Relaxed point defects in Cd2Sn2Sb3P (C2)

Each is one defect in a periodic cell, named by the atoms that it adds and removes. Nearby atoms may have rearranged, and its site needn't be the most stable one. Unless it was free, the lattice is the bulk crystal's, which may come from another functional.

One P vacancy (Cd12P5Sb18Sn12, charge -3), loosely relaxed in r2SCAN+rVV10:
47
Lattice="-4.1839 9.6026 -5.6992 4.1839 9.6026 5.6992 5.6079 0 -11.3734" pbc="T T T"
Cd 0.611 9.667 -12.936
Sb 2.817 14.314 -12.788
Sb 2.819 7.824 -12.679
Sb 5.566 11.027 -11.298
Sb 5.59 17.594 -11.306
Cd 3.717 6.269 -10.506
Cd 3.458 12.853 -10.483
Sb 1.335 10.973 -10.27
Sn 6.242 15.815 -9.179
Sn 6.239 9.391 -9.041
Sn 5.9 2.66 -8.786
P 4.211 7.906 -8.532
P 4.209 14.37 -8.532
Sn 2.519 2.642 -8.286
Sn 2.184 9.392 -8.022
Sn 2.178 15.817 -7.879
Sb -0.025 7.895 -7.094
Sb -0.005 14.212 -7.115
Sb 7.082 10.978 -6.795
Cd 4.695 6.267 -6.56
Cd 4.958 12.86 -6.577
Cd -2.073 9.731 -6.476
Sb 2.628 4.441 -5.924
Sb 2.854 11.028 -5.763
Sb 2.839 17.599 -5.756
Cd 0.766 6.378 -4.846
Cd 0.815 12.782 -4.812
Sb 5.589 7.817 -4.382
Sb 5.599 14.312 -4.268
Cd 7.799 9.653 -4.153
Sb -1.405 11.189 -4.168
Sn 3.392 2.978 -3.618
Sn 3.377 15.845 -3.561
Sn 3.403 9.36 -3.496
P 1.407 1.546 -2.844
P 1.404 7.889 -2.849
P 1.406 14.366 -2.842
Sn -0.595 9.357 -2.191
Sn -0.576 2.978 -2.07
Sn -0.567 15.842 -2.125
Sb 4.215 11.185 -1.516
Cd 2.052 6.385 -0.852
Cd 1.997 12.782 -0.872
Sb 0.184 4.454 0.228
Cd 4.891 9.725 0.789
Sb 2.839 7.893 1.407
Sb 2.818 14.213 1.429

One P vacancy (Cd12P5Sb18Sn12, charge -1), relaxed in r2SCAN+rVV10:
47
Lattice="-4.1839 9.6026 -5.6992 4.1839 9.6026 5.6992 5.6079 0 -11.3734" pbc="T T T"
Sb 2.799 14.246 -12.792
Sb 2.777 7.87 -12.721
Cd 0.721 9.877 -12.724
Sb 5.577 11.031 -11.38
Sb 5.548 17.628 -11.24
Sb 5.695 4.406 -11.083
Cd 3.651 6.302 -10.464
Cd 3.517 12.831 -10.487
Sb 1.39 11.018 -10.131
Sn 6.229 15.804 -9.172
Sn 6.227 9.401 -9.128
Sn 6.118 2.516 -8.838
P 4.21 7.942 -8.533
P 4.208 14.356 -8.533
Sn 2.308 2.515 -8.225
Sn 2.192 9.399 -7.935
Sn 2.19 15.804 -7.89
Sb -0.014 7.881 -7.076
Sb -0.006 14.209 -7.116
Sb 7.028 11.02 -6.932
Cd 4.767 6.303 -6.6
Cd 4.902 12.834 -6.58
Cd -2.099 9.69 -6.523
Sb 2.722 4.408 -5.98
Sb 2.873 17.628 -5.822
Sb 2.844 11.031 -5.684
Cd 0.784 6.305 -4.888
Cd 0.854 12.868 -4.768
Sb 5.64 7.867 -4.341
Cd 7.697 9.87 -4.343
Sb 5.619 14.243 -4.271
Sb -1.257 11.113 -4.248
Sn 3.388 2.986 -3.607
Sn 3.447 15.887 -3.572
Sn 3.366 9.3 -3.467
P 1.406 1.55 -2.845
P 1.406 7.775 -2.843
P 1.406 14.503 -2.845
Sn -0.555 9.299 -2.221
Sn -0.577 2.985 -2.082
Sn -0.635 15.889 -2.118
Sb 4.072 11.114 -1.44
Cd 1.96 12.868 -0.924
Cd 2.023 6.303 -0.8
Cd 4.911 9.689 0.834
Sb 2.824 7.882 1.386
Sb 2.815 14.208 1.428

One P vacancy (Cd12P5Sb18Sn12, charge -2, atomic moments summing to 0.5 μB), relaxed in r2SCAN+rVV10:
47
Lattice="-4.1839 9.6026 -5.6992 4.1839 9.6026 5.6992 5.6079 0 -11.3734" pbc="T T T"
Cd 0.648 9.771 -12.878
Sb 2.821 14.287 -12.789
Sb 2.794 7.849 -12.703
Sb 5.563 11.03 -11.332
Sb 5.572 17.616 -11.268
Sb 5.731 4.434 -11.118
Cd 3.675 6.291 -10.481
Cd 3.471 12.841 -10.48
Sb 1.352 10.979 -10.224
Sn 6.237 15.807 -9.178
Sn 6.236 9.396 -9.078
Sn 6.041 2.593 -8.82
P 4.21 7.928 -8.532
P 4.209 14.359 -8.532
Sn 2.381 2.591 -8.243
Sn 2.184 9.397 -7.985
Sn 2.183 15.809 -7.885
Sb -0.018 7.885 -7.082
Sb -0.004 14.205 -7.119
Sb 7.065 10.98 -6.841
Cd 4.742 6.289 -6.583
Cd 4.946 12.842 -6.583
Cd -2.08 9.711 -6.5
Sb 2.686 4.433 -5.945
Sb 2.851 17.618 -5.795
Sb 2.856 11.031 -5.73
Cd 0.774 6.333 -4.866
Cd 0.848 12.83 -4.795
Sb 5.624 7.849 -4.361
Sb 5.599 14.286 -4.273
Cd 7.772 9.767 -4.192
Sb -1.311 11.148 -4.21
Sn 3.393 2.974 -3.614
Sn 3.407 15.876 -3.569
Sn 3.381 9.325 -3.488
P 1.405 1.546 -2.844
P 1.405 7.825 -2.845
P 1.406 14.438 -2.845
Sn -0.571 9.325 -2.2
Sn -0.582 2.974 -2.076
Sn -0.595 15.877 -2.121
Sb 4.125 11.147 -1.479
Cd 1.963 12.827 -0.896
Cd 2.034 6.332 -0.824
Cd 4.894 9.71 0.811
Sb 2.83 7.885 1.39
Sb 2.815 14.204 1.428

One Sb vacancy (Cd12P6Sb17Sn12, charge -3), relaxed in r2SCAN+rVV10:
47
Lattice="-4.1839 9.6026 -5.6992 4.1839 9.6026 5.6992 5.6079 0 -11.3734" pbc="T T T"
Sb 2.847 14.108 -12.9
Sb 2.801 7.766 -12.664
Cd 0.701 9.608 -12.313
Cd 4.352 6.199 -10.695
Cd 3.605 12.842 -10.489
Sb 1.779 4.734 -10.053
Sb 1.466 11.063 -9.997
Sn 5.945 3.266 -9.653
Sn 6.198 15.769 -9.167
Sn 6.292 9.36 -9.136
P 4.262 7.873 -8.586
P 4.25 1.559 -8.546
P 4.13 14.36 -8.463
Sn 2.219 2.93 -7.916
Sn 2.271 9.335 -7.899
Sn 2.046 15.763 -7.816
Sb 0.028 7.819 -7.079
Sb 7.109 11.13 -7.099
Cd 4.957 6.317 -6.625
Cd -2.085 9.636 -6.591
Cd 4.93 12.81 -6.516
Sb 2.804 4.617 -5.691
Sb 2.802 11.071 -5.692
Sb 2.797 17.486 -5.687
Cd 0.676 12.817 -4.875
Cd 0.657 6.324 -4.756
Cd 7.693 9.643 -4.792
Sb 5.583 7.822 -4.308
Sb -1.498 11.132 -4.29
Sn 3.564 15.757 -3.568
Sn 3.393 2.931 -3.466
Sn 3.339 9.334 -3.486
P 1.482 14.354 -2.919
P 1.362 1.563 -2.831
P 1.348 7.876 -2.791
Sn -0.679 9.37 -2.248
Sn -0.586 15.765 -2.22
Sn -0.337 3.271 -1.728
Sb 4.148 11.061 -1.388
Sb 3.826 4.743 -1.336
Cd 2.012 12.84 -0.892
Cd 1.231 6.181 -0.689
Sb 0.004 11.002 -0.002
Sb -0.003 17.458 -0.008
Cd 4.891 9.614 0.945
Sb 2.806 7.753 1.273
Sb 2.767 14.113 1.517

One Sb vacancy (Cd12P6Sb17Sn12, charge -1), relaxed in r2SCAN+rVV10:
47
Lattice="-4.1839 9.6026 -5.6992 4.1839 9.6026 5.6992 5.6079 0 -11.3734" pbc="T T T"
Sb 2.818 7.877 -12.772
Cd 0.614 9.599 -12.416
Cd 3.712 6.326 -10.608
Cd 3.679 12.715 -10.367
Sb 1.423 11.072 -10.115
Sn 6.295 9.344 -9.184
Sn 6.275 15.847 -9.239
P 4.209 1.581 -8.628
Sn 6.1 3.408 -8.62
P 4.267 7.888 -8.601
P 4.261 14.402 -8.57
Sn 2.235 9.345 -7.976
Sn 2.148 2.855 -7.947
Sn 2.188 15.752 -7.927
Sb -0.046 7.951 -7.083
Sb 6.969 11.078 -7.06
Sb -0.05 14.289 -7.072
Cd 4.771 6.315 -6.623
Cd 4.851 12.861 -6.562
Cd -2.15 9.78 -6.468
Sb 2.772 4.573 -5.757
Sb 2.769 11.062 -5.772
Sb 2.801 17.441 -5.726
Cd 7.902 9.573 -4.86
Cd 0.739 6.41 -4.849
Cd 0.71 12.784 -4.771
Sb 5.717 7.801 -4.424
Sb 5.646 14.305 -4.278
Sb -1.608 11.326 -4.16
Sn 3.433 9.327 -3.628
Sn 3.397 2.971 -3.493
Sn 3.379 15.792 -3.48
P 1.388 1.52 -2.881
P 1.397 7.964 -2.898
P 1.386 14.358 -2.851
Sn -0.628 9.448 -2.3
Sn -0.57 2.991 -2.139
Sn -0.883 15.277 -1.874
Sb 4.148 10.907 -1.401
Cd 2.119 12.797 -0.975
Cd 2.034 6.558 -0.832
Sb 0.077 17.391 -0.138
Sb 0.068 11.03 -0.047
Sb 0.188 4.581 0.079
Cd 4.873 9.464 0.951
Sb 2.834 14.208 1.382
Sb 2.839 7.629 1.653

One Sb vacancy (Cd12P6Sb17Sn12, charge -2, atomic moments summing to 0.5 μB), relaxed in r2SCAN+rVV10:
47
Lattice="-4.1839 9.6026 -5.6992 4.1839 9.6026 5.6992 5.6079 0 -11.3734" pbc="T T T"
Sb 2.854 14.126 -12.831
Sb 2.85 7.717 -12.658
Cd 0.731 9.598 -12.295
Cd 4.303 6.161 -10.63
Cd 3.603 12.832 -10.45
Sb 1.745 4.72 -10.028
Sb 1.469 11.053 -9.987
Sn 5.956 3.327 -9.546
Sn 6.196 15.75 -9.172
Sn 6.317 9.406 -9.137
P 4.311 7.891 -8.576
P 4.274 1.555 -8.54
P 4.134 14.355 -8.445
Sn 2.23 2.913 -7.9
Sn 2.273 9.314 -7.906
Sn 2.06 15.772 -7.827
Sb 0.018 7.835 -7.074
Sb 7.138 11.174 -7.071
Cd 4.955 6.327 -6.606
Cd -2.106 9.643 -6.593
Cd 4.922 12.804 -6.503
Sb 2.804 4.616 -5.691
Sb 2.804 11.033 -5.691
Sb 2.803 17.49 -5.691
Cd 0.684 12.806 -4.885
Cd 0.655 6.329 -4.775
Cd 7.716 9.643 -4.79
Sb 5.592 7.835 -4.309
Sb -1.528 11.172 -4.311
Sn 3.547 15.771 -3.555
Sn 3.381 2.913 -3.483
Sn 3.336 9.312 -3.476
P 1.474 14.354 -2.939
P 1.337 1.555 -2.843
P 1.299 7.888 -2.803
Sn -0.706 9.406 -2.245
Sn -0.588 15.75 -2.215
Sn -0.344 3.329 -1.839
Sb 3.859 4.723 -1.357
Sb 4.142 11.052 -1.394
Cd 2.009 12.832 -0.935
Cd 1.285 6.148 -0.749
Sb 0.004 11.025 -0.004
Sb 0 17.454 -0.007
Cd 4.873 9.597 0.916
Sb 2.754 7.713 1.269
Sb 2.756 14.126 1.447

One Cd vacancy (Cd11P6Sb18Sn12, charge -2), relaxed in r2SCAN+rVV10:
47
Lattice="-4.1839 9.6026 -5.6992 4.1839 9.6026 5.6992 5.6079 0 -11.3734" pbc="T T T"
Sb 2.787 14.241 -12.77
Sb 2.336 8.149 -12.712
Sb 5.526 4.681 -11.382
Sb 5.567 11.031 -11.382
Sb 5.624 17.443 -11.326
Cd 3.453 6.572 -10.646
Cd 3.386 12.661 -10.477
Sb 1.303 10.753 -10.299
Sn 6.133 2.96 -9.186
Sn 6.276 9.357 -9.205
Sn 6.15 15.792 -9.059
P 4.24 7.938 -8.562
P 4.136 14.277 -8.577
P 4.279 1.488 -8.286
Sn 2.223 9.423 -7.971
Sn 2.256 2.965 -7.924
Sn 2.227 15.793 -7.804
Sb 0.045 7.855 -7.074
Sb 0 14.227 -7.123
Sb 7.019 11.017 -7.033
Cd 4.847 6.411 -6.567
Cd -2.103 9.615 -6.573
Cd 4.872 12.802 -6.592
Sb 3.208 17.528 -5.76
Sb 2.784 4.646 -5.685
Sb 2.81 11.037 -5.699
Cd 0.748 6.407 -4.762
Cd 0.752 12.811 -4.806
Cd 7.814 9.677 -4.632
Sb 5.663 7.86 -4.277
Sb -1.383 11.073 -4.269
Sb 5.629 14.278 -4.308
Sn 3.522 2.897 -3.566
Sn 3.41 9.359 -3.479
Sn 3.398 15.795 -3.51
P 1.448 1.542 -2.865
P 1.378 7.954 -2.804
P 1.407 14.341 -2.826
Sn -0.581 2.961 -2.21
Sn -0.749 9.266 -2.15
Sn -0.6 15.776 -2.164
Sb 4.202 11.069 -1.366
Cd 2.041 6.36 -0.879
Cd 2.028 12.785 -0.854
Cd 5.178 9.541 0.825
Sb 2.938 7.85 1.358
Sb 2.758 14.293 1.426

One Sn vacancy (Cd12P6Sb18Sn11, charge -4), relaxed in r2SCAN+rVV10:
47
Lattice="-4.1839 9.6026 -5.6992 4.1839 9.6026 5.6992 5.6079 0 -11.3734" pbc="T T T"
Sb 2.875 7.826 -12.71
Cd 0.691 9.667 -12.426
Sb 5.438 10.979 -11.442
Sb 5.858 4.29 -10.976
Cd 3.452 13.015 -10.722
Cd 3.838 6.269 -10.516
Sb 1.449 11.088 -10.043
Sn 6.226 9.405 -9.207
Sn 6.217 15.797 -9.153
P 4.376 1.764 -8.555
P 4.198 14.317 -8.573
P 4.259 7.912 -8.504
Sn 2.223 2.834 -7.896
Sn 2.228 9.364 -7.919
Sn 2.203 15.768 -7.881
Sb 6.933 4.416 -7.566
Sb -0.06 7.926 -7.081
Sb 7.03 11.071 -7.065
Sb -0.034 14.277 -7.051
Cd 5.048 6.246 -6.612
Cd 4.853 12.796 -6.549
Cd -2.015 9.878 -6.402
Sb 2.795 4.632 -5.739
Sb 2.742 11.04 -5.667
Sb 2.865 17.456 -5.69
Cd 0.746 6.391 -4.835
Cd 0.524 12.662 -4.753
Cd 7.836 9.714 -4.652
Sb 5.7 7.845 -4.35
Sb 5.681 14.273 -4.266
Sb -1.869 11.378 -4.049
Sn 3.398 2.991 -3.503
Sn 3.423 9.291 -3.509
Sn 3.391 15.741 -3.477
P 1.331 14.352 -2.868
P 1.386 1.567 -2.843
P 1.429 7.852 -2.814
Sn -0.617 9.392 -2.443
Sn -0.535 3.106 -2.077
Sn -0.7 15.767 -2.086
Sb 4.078 11.05 -1.389
Cd 1.883 12.765 -0.891
Cd 1.85 6.304 -0.771
Sb 0.089 17.517 0.022
Cd 4.962 9.622 0.881
Sb 2.851 7.856 1.413
Sb 2.788 14.225 1.374

One Sn vacancy (Cd12P6Sb18Sn11, charge -3, atomic moments summing to 0.5 μB), relaxed in r2SCAN+rVV10:
47
Lattice="-4.1839 9.6026 -5.6992 4.1839 9.6026 5.6992 5.6079 0 -11.3734" pbc="T T T"
Sb 2.76 13.882 -13.273
Sb 2.869 7.846 -12.725
Cd 0.677 9.658 -12.429
Sb 5.485 10.997 -11.383
Sb 5.843 4.306 -11.021
Cd 3.477 12.982 -10.68
Cd 3.827 6.281 -10.537
Sb 1.496 4.692 -9.956
Sb 1.456 11.065 -10.043
Sn 6.234 9.388 -9.169
Sn 6.234 15.794 -9.163
P 4.394 1.752 -8.567
P 4.203 14.33 -8.573
P 4.263 7.884 -8.507
Sn 2.236 2.832 -7.919
Sn 2.233 9.358 -7.91
Sn 2.205 15.78 -7.883
Sb -0.05 14.309 -7.066
Sb -0.053 7.944 -7.034
Sb 7.018 11.079 -7.043
Cd 4.995 6.197 -6.629
Cd 4.855 12.825 -6.546
Cd -2.114 9.833 -6.406
Sb 2.791 4.599 -5.733
Sb 2.752 11.048 -5.677
Sb 2.857 17.466 -5.684
Cd 0.758 6.397 -4.809
Cd 0.592 12.736 -4.777
Cd 7.808 9.705 -4.648
Sb 5.694 7.814 -4.386
Sb -1.82 11.481 -4.076
Sn 3.413 2.973 -3.482
Sn 3.424 9.296 -3.528
Sn 3.398 15.78 -3.456
P 1.368 14.346 -2.856
P 1.383 1.565 -2.829
P 1.396 7.912 -2.826
Sn -0.636 9.472 -2.381
Sn -0.55 3.093 -2.086
Sn -0.708 15.711 -2.122
Sb 4.105 11.032 -1.401
Cd 1.923 12.757 -0.893
Cd 1.82 6.339 -0.801
Sb 0.029 17.481 0.011
Cd 4.954 9.613 0.894
Sb 2.839 7.842 1.411
Sb 2.81 14.219 1.37

One interstitial P atom (Cd12P7Sb18Sn12, charge +3), loosely relaxed in r2SCAN+rVV10:
49
Lattice="-4.1839 9.6026 -5.6992 4.1839 9.6026 5.6992 5.6079 0 -11.3734" pbc="T T T"
Cd 0.841 9.925 -12.758
Sb 2.704 14.248 -12.756
Sb 2.782 7.668 -12.708
Sb 5.576 17.406 -11.366
P 1.085 8.359 -10.703
Cd 3.657 12.689 -10.676
Cd 3.656 6.279 -10.305
Sb 1.408 10.95 -9.968
Sn 6.304 3.072 -9.283
Sn 6.067 15.647 -9.23
Sn 6.302 9.291 -9.114
P 4.176 1.732 -8.824
P 4.109 14.174 -8.602
P 4.25 7.927 -8.474
Sn 2.154 2.999 -7.883
Sn 2.237 15.728 -7.924
Sn 2.265 9.342 -7.744
Sb -0.054 7.869 -7.088
Sb 6.974 11.075 -7.073
Sb 0.033 14.223 -7.023
Cd 4.852 12.798 -6.593
Cd 4.783 6.389 -6.492
Cd -2.192 9.575 -6.544
Sb 2.729 4.651 -5.67
Sb 2.863 11.061 -5.594
Sb 2.762 17.356 -5.548
Cd 7.718 9.562 -4.875
Cd 0.769 6.521 -4.802
Cd 0.784 12.746 -4.756
Sb 5.605 7.858 -4.268
Sb -1.365 11.014 -4.31
Sb 5.579 14.249 -4.311
Sb -1.335 4.759 -4.242
Sn 3.351 2.98 -3.486
Sn 3.392 9.365 -3.415
Sn 3.325 15.611 -3.34
P 1.393 1.553 -2.759
P 1.349 7.964 -2.801
P 1.32 14.219 -2.74
Sn -0.616 2.987 -2.195
Sn -0.608 9.456 -2.116
Sn -0.649 15.707 -2.147
Sb 4.195 11.051 -1.324
Cd 2.111 6.425 -0.932
Cd 2.125 12.835 -0.767
Sb 0.055 4.703 -0.074
Sb 0.146 10.991 0.096
Cd 4.922 9.683 0.985
Sb 2.907 7.778 1.396

One interstitial P atom (Cd12P7Sb18Sn12, charge -1), relaxed in r2SCAN+rVV10:
49
Lattice="-4.1839 9.6026 -5.6992 4.1839 9.6026 5.6992 5.6079 0 -11.3734" pbc="T T T"
Sb 3.002 7.735 -12.667
Sb 2.678 14.289 -12.521
Cd 0.752 9.273 -12.013
Sb 5.528 10.939 -11.361
Sb 5.608 17.407 -11.315
P 4.463 4.031 -10.537
Cd 3.668 12.775 -10.399
Cd 3.804 6.452 -10.255
Sb 1.505 11.044 -9.984
Sb 1.421 4.735 -9.813
Sn 6.302 15.74 -9.107
Sn 6.238 9.561 -8.98
Sn 5.807 2.933 -8.74
P 4.31 14.311 -8.479
P 4.225 8.092 -8.379
P 4.04 1.237 -8.156
Sn 2.285 15.727 -7.962
Sn 2.083 2.839 -7.796
Sn 2.134 9.415 -7.811
Sb -0.096 7.895 -7.032
Sb 7.17 11.304 -6.903
Cd -2.252 9.656 -6.629
Cd 4.73 6.463 -6.477
Cd 4.88 12.902 -6.414
Sb 2.758 4.59 -5.681
Sb 2.759 11.16 -5.677
Sb 2.796 17.219 -5.637
Cd 0.652 12.893 -4.904
Cd 0.784 6.426 -4.806
Cd 7.834 9.656 -4.709
Sb -1.772 11.464 -4.512
Sb 5.646 7.933 -4.285
Sn 3.43 2.896 -3.528
Sn 3.391 9.429 -3.539
Sn 3.271 15.654 -3.341
P 1.48 1.302 -3.136
P 1.327 8.098 -2.951
P 1.201 14.298 -2.832
Sn -0.417 2.865 -2.571
Sn -0.744 9.564 -2.418
Sn -0.751 15.738 -2.13
Sb 4.158 4.772 -1.503
Sb 3.988 11.031 -1.336
Cd 1.979 6.686 -0.983
Cd 1.816 12.755 -0.905
Sb 0.947 4.145 -0.519
Cd 4.898 9.345 0.685
Sb 2.817 14.262 1.209
Sb 2.665 7.845 1.477

One interstitial P atom (Cd12P7Sb18Sn12, charge -3), loosely relaxed in r2SCAN+rVV10:
49
Lattice="-4.1839 9.6026 -5.6992 4.1839 9.6026 5.6992 5.6079 0 -11.3734" pbc="T T T"
Sb 2.742 14.258 -12.766
Sb 2.793 7.843 -12.735
Cd 0.738 9.82 -12.428
Sb 5.525 11.004 -11.419
Cd 3.305 6.19 -10.463
Cd 3.516 12.775 -10.477
Sb 1.334 11.095 -9.965
P 3.451 2.486 -9.674
Sn 6.781 3.016 -9.383
P 5.124 1.157 -9.19
Sn 6.2 15.844 -9.212
Sn 6.05 9.626 -8.971
P 4.103 7.94 -8.698
P 4.164 14.429 -8.567
Sn 2.147 9.342 -7.893
Sn 2.11 15.775 -7.821
Sn 2.494 1.866 -7.399
Sb -0.152 7.965 -7.066
Sb -0.05 14.194 -6.983
Cd 4.59 6.268 -6.798
Cd -2.14 9.883 -6.612
Sb 6.858 11.287 -6.534
Cd 4.991 13.481 -6.357
Sb 2.515 4.488 -6.028
Sb 3.305 10.958 -5.86
Sb 2.75 17.676 -5.806
Cd 0.639 6.333 -4.895
Cd 7.633 9.106 -4.941
Cd 1.382 12.789 -4.926
Sb -0.8 11.079 -4.458
Sb 5.394 7.616 -4.345
Sb 5.426 14.205 -3.714
Sn 3.319 3.162 -3.608
Sn 3.347 16.008 -3.612
Sn 3.34 9.369 -3.499
P 1.407 14.47 -2.969
P 1.349 1.649 -2.938
P 1.381 7.846 -2.939
Sn -0.585 9.321 -2.27
Sn -0.664 15.77 -2.277
Sn -0.636 2.962 -2.026
Sb 3.86 11.116 -1.415
Cd 2.102 6.518 -0.859
Cd 1.789 12.943 -0.943
Sb 0.134 17.431 -0.15
Sb 0.073 4.779 0.038
Cd 4.72 9.673 0.855
Sb 2.617 7.984 1.496
Sb 2.728 14.17 1.455

One interstitial P atom (Cd12P7Sb18Sn12, charge -2, atomic moments summing to 0.5 μB), loosely relaxed in r2SCAN+rVV10:
49
Lattice="-4.1839 9.6026 -5.6992 4.1839 9.6026 5.6992 5.6079 0 -11.3734" pbc="T T T"
Sb 2.77 14.269 -12.762
Sb 2.764 7.86 -12.716
Cd 0.693 9.811 -12.41
Sb 5.523 11.014 -11.435
Cd 3.382 6.224 -10.464
Cd 3.522 12.8 -10.468
Sb 1.353 11.105 -9.979
P 3.408 2.478 -9.702
Sn 6.763 3.019 -9.359
Sb 1.312 4.611 -9.425
P 5.068 1.17 -9.156
Sn 6.205 15.847 -9.196
Sn 6.087 9.608 -9.01
P 4.13 7.952 -8.679
P 4.171 14.432 -8.555
Sn 2.159 9.351 -7.908
Sn 2.118 15.792 -7.828
Sn 2.435 1.894 -7.443
Sb -0.123 7.957 -7.073
Sb -0.037 14.209 -6.987
Cd 4.621 6.284 -6.777
Cd -2.116 9.863 -6.596
Sb 6.835 11.249 -6.589
Cd 4.964 13.444 -6.345
Sb 2.565 4.47 -6.025
Sb 3.279 10.964 -5.852
Sb 2.736 17.68 -5.797
Cd 7.634 9.088 -4.971
Cd 0.636 6.305 -4.916
Cd 1.35 12.794 -4.928
Sb -0.821 11.087 -4.434
Sb 5.38 7.646 -4.332
Sn 3.338 3.152 -3.594
Sn 3.38 15.995 -3.613
Sn 3.307 9.375 -3.487
P 1.354 7.833 -2.958
P 1.412 14.487 -2.984
P 1.369 1.638 -2.915
Sn -0.601 9.314 -2.264
Sn -0.651 15.787 -2.286
Sn -0.641 2.936 -2.027
Sb 3.803 11.101 -1.364
Cd 2.091 6.503 -0.893
Cd 1.766 12.988 -0.946
Sb 0.147 17.43 -0.141
Sb 0.081 4.758 0.022
Cd 4.737 9.667 0.892
Sb 2.63 7.963 1.458
Sb 2.725 14.16 1.466

One interstitial Sb atom (Cd12P6Sb19Sn12, charge +1), loosely relaxed in r2SCAN+rVV10:
49
Lattice="-4.1839 9.6026 -5.6992 4.1839 9.6026 5.6992 5.6079 0 -11.3734" pbc="T T T"
Sb 2.689 7.887 -12.772
Sb 2.768 14.321 -12.764
Cd 0.62 9.681 -12.204
Sb 5.527 4.515 -11.401
Cd 3.487 6.249 -10.669
Cd 3.625 12.868 -10.551
Sb 1.501 11.145 -9.981
Sn 6.328 16.069 -9.411
Sn 6.239 2.975 -9.165
Sn 6.125 9.28 -9.249
P 4.317 14.663 -8.855
P 4.121 7.778 -8.695
P 4.192 1.622 -8.455
Sn 2.223 9.322 -7.974
Sn 2.137 2.966 -7.814
Sn 2.231 15.647 -7.746
Cd 5.436 13.114 -7.293
Sb 0.001 7.97 -6.99
Sb 6.992 10.882 -7.049
Sb -0.106 14.22 -6.993
Cd -2.068 9.807 -6.704
Cd 4.848 6.484 -6.604
Sb 3.809 10.267 -5.847
Sb 2.816 4.729 -5.712
Sb 2.763 17.507 -5.68
Sb 3.085 12.91 -5.599
Cd 0.751 6.393 -4.79
Cd 7.593 9.585 -4.525
Cd 0.504 13.103 -4.404
Sb -1.304 11.036 -4.272
Sb 5.375 14.144 -4.289
Sb 5.574 7.703 -4.139
Sn 3.443 3.048 -3.53
Sn 3.357 15.96 -3.41
Sn 3.315 9.177 -3.31
P 1.436 1.62 -2.978
P 1.255 7.853 -2.751
P 1.313 14.662 -2.611
Sn -0.639 2.882 -2.268
Sn -0.668 9.368 -2.106
Sn -0.723 16.03 -2.063
Sb 4.067 11.072 -1.372
Cd 2.015 12.9 -0.901
Cd 1.911 6.303 -0.839
Sb 0.03 11.076 0.008
Sb -0.018 17.858 -0.045
Cd 4.862 9.624 0.877
Sb 2.769 7.846 1.338
Sb 2.8 14.283 1.384

One interstitial Sb atom (Cd12P6Sb19Sn12, charge +3), loosely relaxed in r2SCAN+rVV10:
49
Lattice="-4.1839 9.6026 -5.6992 4.1839 9.6026 5.6992 5.6079 0 -11.3734" pbc="T T T"
Sb 2.824 7.749 -12.83
Cd 0.997 9.951 -12.605
Cd 3.662 12.758 -10.652
Cd 3.752 6.282 -10.488
Sb 1.081 7.998 -10.273
Sb 1.44 11.04 -9.932
Sn 6.285 2.99 -9.278
Sn 6.152 15.695 -9.277
Sn 6.255 9.27 -9.106
P 4.183 1.664 -8.731
P 4.19 14.242 -8.619
P 4.182 7.913 -8.507
Sn 2.251 15.714 -7.965
Sn 2.2 3.019 -7.884
Sn 2.327 9.465 -7.671
Sb -0.089 7.853 -7.268
Sb 6.838 4.621 -7.087
Sb 7.003 11.067 -7.087
Sb 0.038 14.253 -7.065
Cd 4.911 12.819 -6.656
Cd -2.217 9.549 -6.629
Cd 4.759 6.382 -6.54
Sb 2.734 4.656 -5.666
Sb 2.921 11.125 -5.515
Sb 2.549 17.213 -5.515
Cd 0.755 6.531 -4.911
Cd 7.76 9.589 -4.857
Cd 0.7 12.712 -4.834
Sb -1.39 10.948 -4.363
Sb 5.663 7.839 -4.332
Sb 5.531 14.266 -4.315
Sn 3.371 2.996 -3.486
Sn 3.461 9.312 -3.435
Sn 3.109 15.397 -3.347
P 1.389 7.942 -2.884
P 1.399 1.569 -2.807
P 1.135 14.053 -2.693
Sn -0.614 3 -2.263
Sn -0.545 9.424 -2.171
Sn -0.726 15.701 -2.183
Sb 4.221 11.047 -1.386
Cd 2.108 6.439 -0.962
Cd 2.086 12.705 -0.747
Sb 0.112 4.63 -0.092
Sb -0.04 17.4 -0.053
Sb 0.07 10.946 0.095
Cd 4.893 9.717 0.955
Sb 2.863 7.806 1.366
Sb 2.862 14.337 1.351

One interstitial Sb atom (Cd12P6Sb19Sn12, charge -1), relaxed in r2SCAN+rVV10:
49
Lattice="-4.1839 9.6026 -5.6992 4.1839 9.6026 5.6992 5.6079 0 -11.3734" pbc="T T T"
Sb 3.012 7.818 -12.809
Sb 2.763 14.262 -12.534
Cd 0.775 9.293 -12.01
Sb 4.475 4.093 -10.684
Cd 3.803 12.747 -10.444
Cd 3.556 6.679 -10.315
Sb 1.627 11.029 -10.006
Sb 1.384 4.76 -9.809
Sn 6.417 15.732 -9.202
Sn 6.315 9.578 -8.936
Sn 5.984 2.833 -8.725
P 4.458 14.298 -8.539
P 4.267 8.105 -8.386
P 4.112 1.235 -8.167
Sn 2.438 15.709 -8.04
Sn 2.171 2.859 -7.815
Sn 2.205 9.437 -7.796
Sb 0.141 14.359 -7.266
Sb -0.022 7.91 -7.032
Sb 7.331 11.408 -6.842
Cd -2.199 9.645 -6.668
Cd 4.803 6.428 -6.546
Cd 4.957 12.917 -6.45
Sb 2.854 4.58 -5.688
Sb 2.854 11.189 -5.685
Sb 2.854 17.198 -5.689
Cd 0.741 12.909 -4.927
Cd 0.902 6.433 -4.834
Cd 7.912 9.641 -4.712
Sb -1.605 11.374 -4.51
Sb 5.735 7.908 -4.35
Sn 3.543 2.862 -3.563
Sn 3.51 9.434 -3.58
Sn 3.269 15.708 -3.338
P 1.598 1.243 -3.207
P 1.45 8.1 -2.989
P 1.245 14.3 -2.844
Sn -0.266 2.851 -2.651
Sn -0.6 9.559 -2.423
Sn -0.71 15.737 -2.181
Sb 4.083 11.03 -1.373
Cd 2.146 6.673 -1.054
Cd 1.903 12.746 -0.946
Sb 1.241 4.088 -0.684
Sb 0.054 10.903 0
Sb 0.053 17.402 -0.004
Cd 4.936 9.299 0.637
Sb 2.945 14.262 1.145
Sb 2.694 7.831 1.434
